Relaxed surfaces of LaNaO4 (I41/amd)

Miller indices refer to the conventional cell with roughly a = 5.0 Å, c = 13.0 Å. A slab's termination, or an adsorbate's site, needn't be the most stable one. Unless it was free, the lattice is the bulk crystal's, which may come from another functional.

A (001) slab (4 La, 4 Na and 16 O atoms), relaxed in r2SCAN with the first 12 atoms held:
24
Lattice="4.8072 0 0 0 4.8072 0 0 0 27.4875" pbc="T T F"
O 0 2.404 11.205
O 2.404 0 11.413
Na 0 0 12.051
La 2.404 2.404 12.051
O 0 2.404 12.69
O 2.404 0 12.897
O 2.404 2.404 14.591
O 0 0 14.798
La 2.404 0 15.436
Na 0 2.404 15.436
O 2.404 2.404 16.075
O 0 0 16.282
O 0 0 7.823
O 2.404 2.404 7.99
Na 2.404 0 8.575
La 0 2.404 8.731
O 0 0 9.323
O 2.404 2.404 9.48
O 2.404 0 18.008
O 0 2.404 18.164
La 0 0 18.757
Na 2.404 2.404 18.913
O 2.404 0 19.497
O 0 2.404 19.664
